Relaxed structures from a DFT study of a vacancy of O in Ga2O3 (C2/m)

They can include metastable forms and reference structures, such as a clean host or a free molecule. Learned potentials proposed many of the starting structures, and made any amorphous part.

A periodic cell (Ga68O101, charge +2), relaxed in HSE06:
169
Lattice="-3.3664 -4.563 -11.2802 -1.3865 -12.168 5.6401 -10.8923 6.084 -5.6401" pbc="T T T"
Ga -13.491 1.493 -15.253
O -13.143 -4.572 -13.478
O -13.127 -1.513 -13.487
O -13.075 1.521 -13.483
Ga -10.161 -3.042 -12.913
Ga -10.192 0.011 -12.945
O -9.164 -4.573 -12.635
O -9.172 -1.506 -12.637
Ga -13.456 -6.098 -12.337
Ga -13.451 -3.038 -12.339
Ga -13.456 0.015 -12.344
O -11.548 -6.085 -11.673
O -11.546 -3.044 -11.656
O -11.553 0.005 -11.671
O -5.478 -4.47 -11.646
O -7.44 -6.045 -10.954
O -13.572 -7.588 -10.927
O -13.602 -4.543 -10.888
O -13.596 -1.548 -10.899
Ga -11.728 -4.63 -10.311
Ga -11.726 -1.448 -10.313
Ga -11.698 -10.642 -10.242
Ga -11.68 -7.613 -10.239
Ga -5.578 -6.084 -10.228
Ga -5.355 -3.039 -10.185
Ga -11.694 1.535 -10.239
O -9.795 -4.579 -10.006
O -9.794 -1.491 -10.003
O -9.768 -7.566 -9.924
O -3.664 -6.061 -9.916
O -9.774 1.499 -9.917
Ga -8.797 -9.093 -9.63
Ga -8.766 -6.044 -9.629
Ga -8.773 -0.02 -9.619
O -12.037 -12.162 -9.075
O -12.041 -9.12 -9.081
O -5.922 -7.59 -9.079
O -12.052 -6.087 -9.086
O -5.914 -4.513 -9.111
Ga -9.671 -3.035 -9.081
O -5.92 -1.566 -9.108
O -12.05 0.007 -9.09
O -12.032 3.041 -9.08
O -11.709 -3.038 -9.04
O -8.302 -12.073 -7.914
O -8.339 -9.087 -7.855
O -8.349 -6.044 -7.846
O -8.434 -3.033 -7.784
O -8.353 -0.016 -7.834
Ga -5.459 -13.703 -7.281
Ga -5.458 -10.64 -7.292
Ga -11.583 -9.117 -7.305
Ga -5.464 -7.598 -7.299
Ga -11.605 -6.081 -7.305
Ga -5.464 -4.55 -7.309
Ga -5.463 -1.526 -7.31
Ga -11.6 0.006 -7.313
Ga -11.584 3.043 -7.305
Ga -11.664 -3.036 -7.154
O -4.453 -3.038 -7.051
O -4.493 -12.177 -6.984
O -10.586 -10.639 -7.022
O -4.476 -9.118 -7.001
O -10.602 -7.59 -7.014
O -4.475 -6.07 -7.03
O -10.611 -4.544 -7.028
O -10.609 -1.53 -7.028
O -10.604 1.517 -7.008
O -10.616 4.573 -6.989
Ga -8.66 -13.532 -6.841
Ga -8.684 -10.581 -6.694
Ga -8.688 -7.575 -6.699
Ga -2.534 -3.042 -6.695
Ga -8.693 1.522 -6.686
Ga -8.682 -4.569 -6.617
Ga -8.68 -1.499 -6.611
O -6.874 -13.78 -5.999
O -6.806 -10.659 -5.998
O -12.922 -9.129 -6.004
O -6.807 -7.594 -6.003
O -12.936 -6.071 -5.99
O -6.796 -4.551 -6.004
O -6.789 -1.525 -5.996
O -6.804 1.511 -5.985
O -8.836 -12.201 -5.31
O -8.853 -9.122 -5.28
O -8.856 -6.071 -5.271
O -2.702 -4.569 -5.292
O -2.699 -1.529 -5.301
O -8.856 -0.006 -5.254
O -8.854 3.04 -5.267
O -8.853 -3.039 -5.23
Ga -6.973 -12.165 -4.583
Ga -6.976 -9.126 -4.588
Ga -13.091 -7.607 -4.595
Ga -6.952 -6.093 -4.586
Ga -6.954 -3.05 -4.573
Ga -6.954 0.006 -4.572
Ga -6.967 3.042 -4.584
O -4.921 -15.204 -4.264
O -5.053 -12.192 -4.268
O -5.067 -9.139 -4.264
O -11.186 -7.606 -4.263
O -5.039 -6.103 -4.28
O -11.206 -4.565 -4.268
O -5.04 -3.072 -4.296
O -11.207 -1.533 -4.274
O -11.196 1.523 -4.27
O -5.031 -0.011 -4.239
Ga -3.974 -13.656 -3.964
Ga -4.084 -10.656 -3.972
Ga -10.201 -9.133 -3.979
Ga -4.071 -7.624 -3.98
Ga -10.205 -6.084 -3.976
Ga -4.044 -4.587 -3.997
Ga -10.214 -3.048 -3.961
Ga -4.058 -1.555 -4.046
Ga -10.224 -0.006 -3.977
Ga -10.213 3.045 -3.986
O -7.321 -10.662 -3.43
O -7.309 -7.61 -3.436
O -7.283 -4.575 -3.43
O -7.272 -1.519 -3.425
O -7.264 1.522 -3.407
O -3.543 -1.613 -2.278
O -3.56 -13.676 -2.193
O -3.585 -10.643 -2.201
O -9.745 -9.128 -2.201
O -3.561 -7.651 -2.217
O -9.743 -6.084 -2.204
O -3.578 -4.602 -2.223
O -9.752 -3.048 -2.199
O -3.675 1.524 -2.121
Ga -6.858 -10.659 -1.652
Ga -6.849 -7.611 -1.665
Ga -6.815 -4.578 -1.659
Ga -6.812 -1.531 -1.657
O -5.856 -12.177 -1.383
O -5.869 -9.138 -1.365
O -5.831 -6.106 -1.383
O -5.822 -3.052 -1.38
O -11.993 -4.564 -1.344
Ga -3.896 -0.154 -1.204
Ga -3.916 -6.115 -1.068
Ga -3.916 -3.107 -1.062
Ga -3.935 -12.169 -1.04
Ga -3.977 -9.139 -1.036
Ga -10.069 -7.608 -1.048
Ga -10.058 -4.568 -1.046
O -8.177 -7.614 -0.359
O -2.043 -6.096 -0.366
O -8.166 -4.557 -0.371
O -2.042 -3.028 -0.368
O -2.103 -9.136 -0.302
O -4.102 -7.603 0.345
O -4.121 -10.658 0.385
O -10.208 -6.09 0.353
O -4.085 -4.561 0.354
Ga -2.208 -4.561 1.045
Ga -2.234 -10.662 1.081
Ga -2.235 -7.598 1.085
O -6.425 -9.115 1.405
O -6.429 -6.044 1.351
Ga -5.461 -7.567 1.6
Ga -5.459 -10.645 1.68
O -2.579 -12.176 2.227
O -2.59 -9.133 2.239
O -2.546 -6.073 2.212
Ga -2.081 -12.162 3.99

A periodic cell (Ga68O101), relaxed in HSE06:
169
Lattice="-3.3664 -4.563 -11.2802 -1.3865 -12.168 5.6401 -10.8923 6.084 -5.6401" pbc="T T T"
Ga -13.565 1.525 -15.261
O -13.094 -4.567 -13.485
O -13.108 -1.52 -13.482
O -13.108 1.522 -13.489
Ga -10.195 -2.995 -12.935
Ga -10.191 0.105 -12.934
O -9.221 -4.536 -12.652
O -9.223 -1.456 -12.652
Ga -13.441 -6.086 -12.327
Ga -13.417 -3.048 -12.321
Ga -13.419 0.008 -12.323
O -11.55 -6.086 -11.649
O -5.417 -4.563 -11.645
O -11.54 -3.033 -11.639
O -11.538 0.017 -11.642
O -13.619 -7.605 -10.926
O -7.464 -6.087 -10.912
O -13.595 -4.568 -10.916
O -7.466 -3.035 -10.917
O -13.589 -1.522 -10.911
Ga -11.717 -10.627 -10.215
Ga -11.734 -7.605 -10.238
Ga -5.572 -6.084 -10.236
Ga -11.71 -4.583 -10.213
Ga -5.58 -3.042 -10.234
Ga -11.702 -1.53 -10.225
Ga -11.698 1.527 -10.246
O -9.811 -7.609 -9.898
O -3.659 -6.083 -9.912
O -9.789 -4.572 -9.912
O -9.788 -1.529 -9.907
O -9.782 1.519 -9.907
Ga -8.817 -9.122 -9.631
Ga -8.817 -6.096 -9.63
Ga -8.807 -3.052 -9.619
Ga -8.808 -0.007 -9.613
O -12.041 -12.147 -9.069
O -12.043 -9.113 -9.076
O -5.902 -7.606 -9.068
O -12.042 -6.097 -9.074
O -5.919 -4.567 -9.071
O -12.035 -3.061 -9.068
O -5.917 -1.519 -9.076
O -12.03 -0.006 -9.075
O -12.034 3.039 -9.071
O -8.369 -12.137 -7.842
O -8.395 -9.082 -7.837
O -8.398 -6.13 -7.837
O -8.369 -3.075 -7.839
O -8.359 -0.018 -7.837
Ga -5.453 -10.65 -7.298
Ga -11.532 -8.869 -7.286
Ga -5.379 -7.608 -7.313
Ga -11.532 -6.34 -7.285
Ga -5.45 -4.562 -7.296
Ga -11.581 -3.145 -7.292
Ga -5.45 -1.522 -7.299
Ga -11.581 -0.045 -7.298
Ga -11.584 3.02 -7.296
O -4.468 -12.171 -7.013
O -10.62 -10.511 -7.009
O -4.44 -9.144 -7.008
O -4.442 -6.072 -7.007
O -10.622 -4.697 -7.007
O -4.464 -3.044 -7.009
O -10.612 -1.584 -7.007
O -10.604 1.493 -7.003
O -10.601 4.55 -7.016
Ga -8.698 -13.669 -6.691
Ga -8.718 -10.625 -6.681
Ga -8.719 -4.586 -6.68
Ga -2.534 -3.043 -6.69
Ga -8.698 -1.542 -6.685
Ga -8.69 1.513 -6.686
Ga -8.516 -7.606 -6.646
O -6.806 -13.678 -6.01
O -6.807 -10.624 -6.007
O -12.941 -9.12 -5.996
O -6.716 -7.606 -5.996
O -12.945 -6.091 -5.995
O -6.807 -4.587 -6.007
O -6.804 -1.535 -6.007
O -6.803 1.519 -6.005
O -8.855 -12.146 -5.276
O -8.839 -9.079 -5.285
O -8.84 -6.131 -5.286
O -2.705 -4.564 -5.273
O -8.857 -3.064 -5.275
O -2.728 -1.524 -5.275
O -8.852 -0.007 -5.272
O -8.849 3.044 -5.274
Ga -6.962 -12.166 -4.598
Ga -6.926 -9.135 -4.571
Ga -13.115 -7.611 -4.608
Ga -6.925 -6.071 -4.572
Ga -6.961 -3.04 -4.598
Ga -6.966 0.008 -4.589
Ga -6.959 3.057 -4.585
O -11.166 -7.608 -4.357
O -5.054 -15.21 -4.273
O -5.05 -12.163 -4.275
O -5.024 -9.128 -4.265
O -5.024 -6.081 -4.26
O -11.176 -4.567 -4.269
O -5.049 -3.047 -4.266
O -11.184 -1.518 -4.265
O -5.053 0.005 -4.269
O -11.182 1.524 -4.264
Ga -4.065 -13.689 -3.984
Ga -4.043 -10.654 -3.978
Ga -10.195 -9.124 -3.984
Ga -4.037 -7.605 -3.975
Ga -10.199 -6.09 -3.987
Ga -4.04 -4.555 -3.977
Ga -10.201 -3.041 -3.976
Ga -4.068 -1.518 -3.983
Ga -10.195 0.002 -3.975
Ga -10.192 3.045 -3.978
O -7.3 -10.645 -3.432
O -7.274 -7.602 -3.436
O -7.298 -4.562 -3.434
O -7.295 -1.519 -3.437
O -7.293 1.536 -3.431
O -3.611 -13.689 -2.21
O -3.608 -10.646 -2.203
O -9.746 -9.128 -2.209
O -3.595 -7.605 -2.198
O -9.746 -6.094 -2.214
O -3.596 -4.557 -2.199
O -9.741 -3.045 -2.205
O -3.61 -1.513 -2.205
O -3.611 1.537 -2.205
Ga -6.836 -10.648 -1.652
Ga -6.835 -7.599 -1.65
Ga -6.837 -4.552 -1.655
Ga -6.838 -1.501 -1.66
O -5.851 -12.169 -1.371
O -5.851 -9.124 -1.37
O -5.847 -6.075 -1.372
O -11.995 -4.57 -1.37
O -5.852 -3.029 -1.364
Ga -10.08 -4.568 -1.051
Ga -3.941 0.011 -1.051
Ga -3.924 -12.169 -1.047
Ga -3.932 -9.131 -1.043
Ga -10.074 -7.607 -1.04
Ga -3.931 -6.083 -1.045
Ga -3.935 -3.036 -1.047
O -2.04 -9.144 -0.362
O -8.186 -7.603 -0.363
O -2.04 -6.091 -0.362
O -8.191 -4.563 -0.374
O -2.042 -3.043 -0.362
O -4.104 -10.645 0.365
O -4.094 -7.606 0.365
O -10.242 -6.082 0.36
O -4.095 -4.56 0.369
Ga -2.201 -10.664 1.03
Ga -2.204 -7.612 1.045
Ga -2.202 -4.566 1.044
O -6.431 -9.12 1.369
O -6.426 -6.08 1.365
Ga -5.447 -10.644 1.656
Ga -5.442 -7.601 1.657
O -2.535 -12.178 2.207
O -2.54 -9.134 2.2
O -2.548 -6.082 2.207
Ga -2.086 -12.18 3.981
Ga -2.088 -9.132 3.976

A periodic cell (Ga68O101, charge +2), relaxed in DD-r2SCAN (26.5% exact exchange):
169
Lattice="-3.3153 -4.5262 -11.2031 -1.3831 -12.0698 5.6015 -10.7797 6.0349 -5.6015" pbc="T T T"
Ga -13.333 1.484 -15.147
O -12.987 -4.533 -13.385
O -12.972 -1.498 -13.394
O -12.921 1.511 -13.389
Ga -10.079 0.013 -12.855
Ga -10.048 -3.016 -12.825
O -9.055 -4.533 -12.55
O -9.063 -1.493 -12.552
Ga -13.305 -6.047 -12.251
Ga -13.301 -3.012 -12.254
Ga -13.306 0.016 -12.257
O -11.416 -6.034 -11.588
O -5.405 -4.431 -11.562
O -11.415 -3.018 -11.572
O -11.422 0.007 -11.586
O -13.427 -7.525 -10.854
O -7.352 -5.999 -10.883
O -13.457 -4.505 -10.815
O -13.451 -1.533 -10.827
Ga -11.572 -10.553 -10.17
Ga -11.552 -7.549 -10.168
Ga -5.508 -6.034 -10.157
Ga -11.6 -4.589 -10.239
Ga -11.598 -1.437 -10.241
Ga -11.566 1.524 -10.168
Ga -5.295 -3.013 -10.114
O -9.659 -7.503 -9.852
O -9.683 -4.542 -9.934
O -9.682 -1.475 -9.932
O -3.614 -6.009 -9.844
O -9.666 1.489 -9.846
Ga -8.691 -9.019 -9.562
Ga -8.658 -5.995 -9.562
Ga -8.665 -0.017 -9.552
O -11.916 -12.062 -9.011
O -11.92 -9.043 -9.017
O -5.859 -7.527 -9.015
O -11.926 -6.034 -9.022
O -5.851 -4.476 -9.047
O -11.588 -3.012 -8.979
Ga -9.558 -3.009 -9.017
O -5.857 -1.55 -9.044
O -11.924 0.007 -9.026
O -11.91 3.017 -9.016
O -8.204 -11.973 -7.859
O -8.238 -9.012 -7.8
O -8.248 -5.995 -7.791
O -8.252 -0.014 -7.779
O -8.328 -3.007 -7.73
Ga -11.466 -9.041 -7.254
Ga -11.486 -6.029 -7.254
Ga -5.406 -4.512 -7.258
Ga -5.404 -1.512 -7.26
Ga -11.48 0.007 -7.261
Ga -11.465 3.018 -7.254
Ga -5.399 -13.59 -7.229
Ga -5.398 -10.552 -7.242
Ga -5.405 -7.535 -7.248
Ga -11.548 -3.01 -7.109
O -10.473 -10.551 -6.976
O -4.419 -9.042 -6.954
O -10.487 -7.527 -6.968
O -4.419 -6.019 -6.983
O -10.495 -4.503 -6.984
O -4.398 -3.011 -7.004
O -10.492 -1.519 -6.984
O -10.488 1.506 -6.961
O -4.436 -12.077 -6.937
O -10.501 4.537 -6.941
Ga -8.565 -13.421 -6.792
Ga -8.588 -10.495 -6.646
Ga -8.593 -7.513 -6.65
Ga -8.586 -4.531 -6.571
Ga -2.497 -3.015 -6.647
Ga -8.584 -1.486 -6.565
Ga -8.596 1.511 -6.638
O -6.798 -13.668 -5.953
O -6.728 -10.57 -5.952
O -12.787 -9.054 -5.958
O -6.73 -7.531 -5.956
O -6.718 -4.513 -5.957
O -12.8 -6.019 -5.944
O -6.711 -1.511 -5.949
O -6.725 1.501 -5.938
O -8.744 -12.096 -5.278
O -2.67 -4.53 -5.257
O -2.667 -1.515 -5.266
O -8.764 -9.046 -5.246
O -8.766 -6.02 -5.238
O -8.763 -3.012 -5.198
O -8.765 -0.004 -5.22
O -8.763 3.018 -5.233
Ga -6.9 -12.064 -4.552
Ga -6.904 -9.05 -4.556
Ga -12.962 -7.544 -4.562
Ga -6.881 -6.041 -4.554
Ga -6.894 3.019 -4.552
Ga -6.882 -3.024 -4.54
Ga -6.882 0.007 -4.54
O -4.987 -3.046 -4.262
O -4.871 -15.079 -4.23
O -5.001 -12.093 -4.235
O -5.014 -9.064 -4.23
O -11.075 -7.542 -4.229
O -4.987 -6.051 -4.245
O -11.094 -4.526 -4.235
O -11.095 -1.519 -4.241
O -4.978 -0.01 -4.205
O -11.084 1.513 -4.236
Ga -4.021 -7.561 -3.951
Ga -3.994 -4.548 -3.967
Ga -4.009 -1.541 -4.016
Ga -10.104 3.023 -3.957
Ga -3.925 -13.545 -3.935
Ga -4.035 -10.569 -3.944
Ga -10.093 -9.056 -3.95
Ga -10.096 -6.033 -3.946
Ga -10.105 -3.022 -3.933
Ga -10.114 -0.003 -3.948
O -7.254 -10.574 -3.405
O -7.242 -7.546 -3.411
O -7.218 -4.536 -3.405
O -7.206 -1.505 -3.4
O -7.199 1.512 -3.382
O -3.499 -1.599 -2.261
O -3.514 -13.564 -2.177
O -3.537 -10.555 -2.186
O -9.64 -9.052 -2.185
O -3.513 -7.588 -2.201
O -9.639 -6.034 -2.188
O -3.531 -4.563 -2.207
O -9.648 -3.021 -2.183
O -3.63 1.513 -2.106
Ga -6.786 -7.547 -1.653
Ga -6.795 -10.57 -1.641
Ga -6.752 -4.539 -1.647
Ga -6.75 -1.517 -1.644
O -5.796 -12.077 -1.376
O -5.809 -9.062 -1.358
O -5.771 -6.055 -1.375
O -5.762 -3.025 -1.372
O -11.874 -4.525 -1.335
Ga -3.856 -0.15 -1.193
Ga -3.874 -6.064 -1.058
Ga -3.874 -3.079 -1.053
Ga -3.894 -12.068 -1.031
Ga -3.935 -9.063 -1.026
Ga -9.971 -7.545 -1.038
Ga -9.959 -4.529 -1.037
O -8.096 -7.55 -0.351
O -2.018 -6.047 -0.359
O -8.085 -4.518 -0.363
O -2.017 -3.003 -0.361
O -2.08 -9.061 -0.294
O -4.066 -7.54 0.341
O -10.115 -6.039 0.349
O -4.048 -4.525 0.349
O -4.085 -10.57 0.38
Ga -2.189 -4.523 1.039
Ga -2.216 -10.574 1.075
Ga -2.217 -7.536 1.078
O -6.373 -5.993 1.345
O -6.369 -9.04 1.4
Ga -5.409 -7.504 1.591
Ga -5.405 -10.558 1.671
O -2.567 -12.076 2.215
O -2.577 -9.059 2.226
O -2.532 -6.022 2.198
Ga -2.073 -12.062 3.965

A periodic cell (Ga68O101), relaxed in DD-r2SCAN (26.5% exact exchange):
169
Lattice="-3.3153 -4.5262 -11.2031 -1.3831 -12.0698 5.6015 -10.7797 6.0349 -5.6015" pbc="T T T"
Ga -13.407 1.512 -15.157
O -12.94 -4.531 -13.393
O -12.954 -1.509 -13.391
O -12.955 1.508 -13.399
Ga -10.083 -2.971 -12.848
Ga -10.079 0.104 -12.847
O -9.111 -4.5 -12.569
O -9.114 -1.445 -12.569
Ga -13.293 -6.037 -12.242
Ga -13.269 -3.024 -12.237
Ga -13.271 0.006 -12.239
O -11.42 -6.037 -11.566
O -5.344 -4.526 -11.563
O -11.409 -3.01 -11.556
O -11.408 0.015 -11.56
O -13.475 -7.544 -10.855
O -7.378 -6.038 -10.843
O -13.452 -4.532 -10.845
O -7.38 -3.011 -10.848
O -13.446 -1.51 -10.842
Ga -11.608 -7.544 -10.168
Ga -5.505 -6.035 -10.168
Ga -5.512 -3.017 -10.166
Ga -11.577 -1.518 -10.157
Ga -11.572 1.515 -10.178
Ga -11.592 -10.542 -10.145
Ga -11.585 -4.546 -10.144
O -9.704 -7.548 -9.831
O -3.611 -6.035 -9.842
O -9.683 -4.535 -9.842
O -9.682 -1.517 -9.838
O -9.675 1.507 -9.837
Ga -8.713 -9.05 -9.566
Ga -8.714 -6.046 -9.565
Ga -8.704 -3.027 -9.554
Ga -8.705 -0.007 -9.548
O -11.921 -12.051 -9.007
O -11.922 -9.041 -9.012
O -5.841 -7.545 -9.006
O -11.921 -6.047 -9.01
O -5.857 -4.531 -9.01
O -11.915 -3.035 -9.007
O -5.854 -1.507 -9.014
O -11.91 -0.006 -9.014
O -11.914 3.014 -9.009
O -8.27 -12.04 -7.791
O -8.296 -9.01 -7.786
O -8.298 -6.081 -7.785
O -8.27 -3.049 -7.787
O -8.26 -0.018 -7.785
Ga -5.324 -7.547 -7.263
Ga -5.391 -1.51 -7.25
Ga -5.395 -10.565 -7.249
Ga -11.411 -8.797 -7.236
Ga -11.412 -6.29 -7.235
Ga -5.391 -4.526 -7.248
Ga -11.466 -3.121 -7.244
Ga -11.465 -0.046 -7.249
Ga -11.469 2.995 -7.248
O -4.412 -12.074 -6.968
O -10.506 -10.427 -6.964
O -4.386 -9.071 -6.964
O -4.388 -6.023 -6.963
O -10.509 -4.66 -6.962
O -4.408 -3.019 -6.964
O -10.499 -1.573 -6.962
O -10.491 1.48 -6.958
O -10.488 4.513 -6.971
Ga -8.604 -13.56 -6.646
Ga -8.623 -10.541 -6.636
Ga -8.433 -7.545 -6.602
Ga -8.624 -4.549 -6.635
Ga -2.497 -3.019 -6.645
Ga -8.604 -1.529 -6.639
Ga -8.596 1.5 -6.639
O -6.73 -13.568 -5.966
O -6.732 -10.539 -5.964
O -12.804 -9.048 -5.954
O -6.645 -7.545 -5.952
O -12.808 -6.041 -5.954
O -6.731 -4.551 -5.964
O -6.728 -1.523 -5.963
O -6.726 1.506 -5.961
O -8.752 -9.005 -5.253
O -8.753 -6.083 -5.254
O -8.766 -12.048 -5.245
O -2.673 -4.527 -5.242
O -8.768 -3.04 -5.243
O -2.694 -1.512 -5.244
O -8.763 -0.009 -5.241
O -8.76 3.018 -5.242
Ga -6.892 -12.068 -4.567
Ga -12.984 -7.549 -4.577
Ga -6.891 -3.017 -4.567
Ga -6.894 0.006 -4.56
Ga -6.888 3.031 -4.554
Ga -6.857 -9.061 -4.543
Ga -6.856 -6.024 -4.544
O -11.058 -7.547 -4.314
O -5.003 -15.088 -4.242
O -4.999 -12.065 -4.245
O -4.974 -9.054 -4.235
O -4.973 -6.032 -4.23
O -11.066 -4.53 -4.237
O -4.997 -3.023 -4.236
O -11.075 -1.506 -4.234
O -5.001 0.003 -4.239
O -11.073 1.511 -4.233
Ga -4.017 -13.578 -3.957
Ga -3.995 -10.568 -3.952
Ga -10.088 -9.051 -3.955
Ga -10.091 -6.04 -3.958
Ga -3.991 -4.519 -3.951
Ga -4.018 -1.508 -3.957
Ga -10.086 3.02 -3.951
Ga -3.989 -7.544 -3.948
Ga -10.094 -3.016 -3.949
Ga -10.089 0.002 -3.948
O -7.235 -10.559 -3.41
O -7.209 -7.542 -3.412
O -7.233 -4.526 -3.411
O -7.229 -1.508 -3.414
O -7.227 1.522 -3.408
O -3.567 -13.579 -2.197
O -3.563 -10.56 -2.19
O -9.642 -9.055 -2.193
O -3.55 -7.544 -2.185
O -9.641 -6.045 -2.198
O -3.551 -4.521 -2.185
O -9.638 -3.021 -2.19
O -3.564 -1.501 -2.192
O -3.566 1.524 -2.192
Ga -6.774 -10.562 -1.643
Ga -6.774 -7.538 -1.64
Ga -6.777 -4.515 -1.645
Ga -6.777 -1.489 -1.65
O -5.792 -12.07 -1.365
O -5.793 -9.05 -1.365
O -5.789 -6.026 -1.366
O -11.878 -4.534 -1.364
O -5.794 -3.005 -1.36
Ga -3.883 -12.071 -1.042
Ga -3.893 -9.057 -1.037
Ga -9.976 -7.546 -1.033
Ga -3.891 -6.035 -1.039
Ga -9.982 -4.531 -1.043
Ga -3.895 -3.012 -1.041
Ga -3.901 0.01 -1.044
O -2.019 -9.069 -0.357
O -8.106 -7.542 -0.357
O -2.018 -6.042 -0.356
O -8.111 -4.527 -0.366
O -2.021 -3.019 -0.357
O -4.068 -10.561 0.357
O -4.06 -7.545 0.358
O -10.149 -6.034 0.355
O -4.06 -4.524 0.361
Ga -2.184 -10.578 1.022
Ga -2.188 -7.551 1.036
Ga -2.186 -4.529 1.035
O -6.375 -9.048 1.361
O -6.371 -6.033 1.358
Ga -5.393 -10.56 1.644
Ga -5.39 -7.541 1.644
O -2.524 -12.079 2.191
O -2.529 -9.061 2.185
O -2.538 -6.034 2.192
Ga -2.081 -9.059 3.948
Ga -2.079 -12.082 3.952

A periodic cell (Ga68O101, charge +2), relaxed in r2SCAN:
169
Lattice="-3.3555 -4.5596 -11.2827 -1.3864 -12.1589 5.6413 -10.8701 6.0794 -5.6413" pbc="T T T"
Ga -13.457 1.495 -15.252
O -13.096 -4.567 -13.48
O -13.08 -1.51 -13.489
O -13.03 1.522 -13.484
Ga -10.143 -3.038 -12.919
Ga -10.173 0.014 -12.95
O -9.141 -4.566 -12.643
O -9.15 -1.504 -12.645
Ga -13.424 -6.091 -12.339
Ga -13.42 -3.034 -12.342
Ga -13.425 0.016 -12.345
O -11.519 -6.08 -11.668
O -11.518 -3.04 -11.654
O -11.524 0.008 -11.667
O -5.46 -4.467 -11.64
O -7.425 -6.044 -10.962
O -13.547 -7.581 -10.934
O -13.576 -4.538 -10.895
O -13.569 -1.544 -10.907
Ga -11.701 -4.622 -10.31
Ga -11.699 -1.449 -10.313
Ga -11.675 -10.631 -10.242
Ga -11.655 -7.605 -10.239
Ga -5.565 -6.077 -10.229
Ga -5.352 -3.035 -10.182
Ga -11.668 1.534 -10.24
O -9.767 -4.574 -10.009
O -9.766 -1.489 -10.007
O -9.746 -7.559 -9.919
O -3.656 -6.054 -9.912
O -9.753 1.499 -9.913
Ga -8.771 -9.085 -9.627
Ga -8.739 -6.039 -9.625
Ga -8.745 -0.018 -9.617
O -12.029 -12.152 -9.075
O -12.033 -9.11 -9.082
O -5.926 -7.582 -9.08
O -12.039 -6.079 -9.087
O -5.919 -4.509 -9.11
Ga -9.637 -3.032 -9.079
O -5.925 -1.561 -9.107
O -12.037 0.007 -9.091
O -12.023 3.039 -9.081
O -11.693 -3.034 -9.045
O -8.267 -12.063 -7.914
O -8.303 -9.08 -7.854
O -8.313 -6.039 -7.845
O -8.389 -3.03 -7.788
O -8.316 -0.015 -7.833
Ga -5.45 -13.691 -7.283
Ga -5.45 -10.63 -7.296
Ga -11.564 -9.108 -7.308
Ga -5.456 -7.59 -7.303
Ga -11.584 -6.074 -7.308
Ga -5.457 -4.545 -7.31
Ga -5.455 -1.523 -7.312
Ga -11.578 0.006 -7.315
Ga -11.564 3.041 -7.308
Ga -11.646 -3.032 -7.161
O -4.441 -3.034 -7.056
O -4.479 -12.166 -6.989
O -10.563 -10.629 -7.028
O -4.463 -9.109 -7.006
O -10.577 -7.582 -7.019
O -4.462 -6.064 -7.035
O -10.584 -4.537 -7.036
O -10.581 -1.53 -7.036
O -10.579 1.517 -7.013
O -10.592 4.571 -6.993
Ga -8.64 -13.523 -6.839
Ga -8.664 -10.574 -6.694
Ga -8.668 -7.57 -6.697
Ga -2.526 -3.038 -6.695
Ga -8.672 1.522 -6.686
Ga -8.661 -4.564 -6.618
Ga -8.658 -1.498 -6.612
O -6.857 -13.765 -5.992
O -6.787 -10.648 -5.992
O -12.893 -9.12 -5.998
O -6.788 -7.587 -5.996
O -12.907 -6.064 -5.984
O -6.777 -4.546 -5.996
O -6.77 -1.522 -5.988
O -6.785 1.512 -5.979
O -8.82 -12.185 -5.317
O -8.839 -9.111 -5.285
O -8.84 -6.066 -5.276
O -2.698 -4.563 -5.297
O -2.695 -1.526 -5.305
O -8.84 -0.003 -5.259
O -8.838 3.041 -5.273
O -8.837 -3.034 -5.236
Ga -6.96 -12.155 -4.584
Ga -6.962 -9.117 -4.588
Ga -13.067 -7.6 -4.594
Ga -6.939 -6.086 -4.584
Ga -6.941 -3.046 -4.57
Ga -6.941 0.008 -4.571
Ga -6.953 3.042 -4.584
O -4.917 -15.19 -4.259
O -5.045 -12.182 -4.263
O -5.057 -9.13 -4.258
O -11.166 -7.598 -4.257
O -5.03 -6.095 -4.274
O -11.185 -4.56 -4.264
O -5.031 -3.067 -4.289
O -11.186 -1.53 -4.27
O -11.175 1.524 -4.265
O -5.023 -0.01 -4.234
Ga -3.962 -13.645 -3.961
Ga -4.071 -10.647 -3.97
Ga -10.176 -9.124 -3.975
Ga -4.057 -7.616 -3.976
Ga -10.179 -6.078 -3.972
Ga -4.029 -4.581 -3.992
Ga -10.189 -3.044 -3.958
Ga -4.044 -1.552 -4.041
Ga -10.198 -0.003 -3.974
Ga -10.187 3.046 -3.983
O -7.324 -10.652 -3.43
O -7.311 -7.602 -3.435
O -7.287 -4.569 -3.428
O -7.275 -1.516 -3.423
O -7.269 1.523 -3.408
O -3.519 -1.609 -2.276
O -3.536 -13.664 -2.192
O -3.557 -10.632 -2.202
O -9.709 -9.119 -2.2
O -3.533 -7.644 -2.216
O -9.707 -6.078 -2.203
O -3.552 -4.596 -2.221
O -9.716 -3.044 -2.198
O -3.65 1.525 -2.122
Ga -6.85 -10.649 -1.655
Ga -6.841 -7.603 -1.666
Ga -6.806 -4.573 -1.66
Ga -6.804 -1.528 -1.658
O -5.842 -12.166 -1.388
O -5.856 -9.129 -1.37
O -5.817 -6.1 -1.387
O -5.809 -3.048 -1.384
O -11.968 -4.559 -1.348
Ga -3.888 -0.148 -1.201
Ga -3.906 -6.108 -1.066
Ga -3.907 -3.1 -1.06
Ga -3.925 -12.158 -1.04
Ga -3.967 -9.13 -1.036
Ga -10.05 -7.6 -1.047
Ga -10.038 -4.562 -1.045
O -8.158 -7.606 -0.351
O -2.034 -6.091 -0.358
O -8.147 -4.552 -0.363
O -2.033 -3.026 -0.361
O -2.096 -9.127 -0.294
O -4.097 -7.596 0.341
O -10.194 -6.083 0.349
O -4.08 -4.559 0.35
O -4.116 -10.648 0.379
Ga -2.204 -4.555 1.047
Ga -2.231 -10.652 1.084
Ga -2.233 -7.59 1.087
O -6.417 -9.106 1.411
O -6.42 -6.038 1.359
Ga -5.448 -7.56 1.606
Ga -5.445 -10.635 1.683
O -2.593 -12.165 2.23
O -2.603 -9.125 2.241
O -2.558 -6.066 2.213
Ga -2.084 -12.151 3.99
